Hexagonal HfV3B8 from first principles

This crystal was built from ScV3B8 (P6/mmm; itself a constructed crystal) by replacing Sc by Hf.

Method
r2SCAN: meta-GGA DFT (our DFT code), gave the structure
PBEsol: plane-wave DFT (our DFT code), relaxed for itself

Computing times, on virtual CPUs of a shared AMD EPYC server
Method | k-points | One run
r2SCAN (our DFT code) | 13×13×3 | 34 s on 1 CPU
PBEsol (our DFT code) | 13×13×3 | 27 s on 1 CPU
r2SCAN+D3(BJ) (our DFT code) | 13×13×3 | 38 s on 1 CPU
TM (VASP) | 13×13×3 | not given
HSE06 (our DFT code) | 12×12×3 | 37 s on 6 CPUs
RPA@r2SCAN (VASP) | n/a | not given
PBEsol+DMFT (w2dynamics) | 20×20×4 | not given
One run is the wall time to compute the 12-atom cell from scratch, at fixed geometry with those k-points, plus any analysis of its bands, orbitals and charges, which differs between methods. The RPA's time for a cell covers about twenty starts of its program, on the primitive cell and several k-meshes, which count as one run. DMFT's k-points and times are for primitive cells, which can have fewer atoms, and one run covers its bands and all the iterations of its loop.

The resistivity is only the part that phonons cause in a perfect, ordered crystal, by the Boltzmann equation with harmonic phonons and no thermal expansion. In tests, half of 74 compounds measured 1.1 to 2 times r2SCAN's value, or 1.2 to 2.1 times PBEsol's, in part from their defects. A quarter measured more, carbides often several times as much, and a few about a third less than was computed. Spin-orbit coupling is left out, and can matter with Hf: in tests with Ta, W, Re, Ir and Pt, leaving it out put the resistivity 4 to 36% low. The mean over directions is the inverse of the mean conductivity, and is near a polycrystal's value.

Structure
data_HfV3B8
_symmetry_space_group_name_H-M 'P6/mmm'
_symmetry_Int_Tables_number 191
_cell_length_a 3.027
_cell_length_b 3.027
_cell_length_c 12.519
_cell_angle_alpha 90
_cell_angle_beta 90
_cell_angle_gamma 120
loop_
_atom_site_label
_atom_site_fract_x
_atom_site_fract_y
_atom_site_fract_z
B1 0.3333 0.6667 0.1408
B2 0.3333 0.6667 0.3806
Hf1 0 0 0
V1 0 0 0.5
V2 0 0 0.262

Properties
Formation energy (eV/atom): r2SCAN gives −0.822, PBEsol gives −0.846
Volume per atom (Å³): r2SCAN gives 8.28, PBEsol gives 8.17
Resistivity from phonons at 300 K (mean over directions), in μΩ cm: r2SCAN gives 10.7, PBEsol gives 10.0
Bulk modulus (GPa): PBEsol gives 288

It has no band gap in r2SCAN, and the states at the Fermi level are mainly V d. It has none in HSE06 either. Dynamical mean-field theory (PBEsol+DMFT in w2dynamics; U = 4.9 eV and J = 0.64 eV on V d) describes the paramagnet at 600 K. Such results depend on U and J. The paramagnet is a Fermi liquid. It has a mass enhancement of 1.2 and no large unscreened d moment.

Stability
At 0 K, r2SCAN finds no imaginary vibration in a supercell of 600 atoms. The RPA's numerical error is about 5 meV per atom in a crystal with a clear gap and 15 in one without, or at times three times that, so it doesn't resolve smaller differences. In RPA@r2SCAN (VASP), at the r2SCAN geometry, this crystal's formation energy from the elements is −0.769 eV/atom.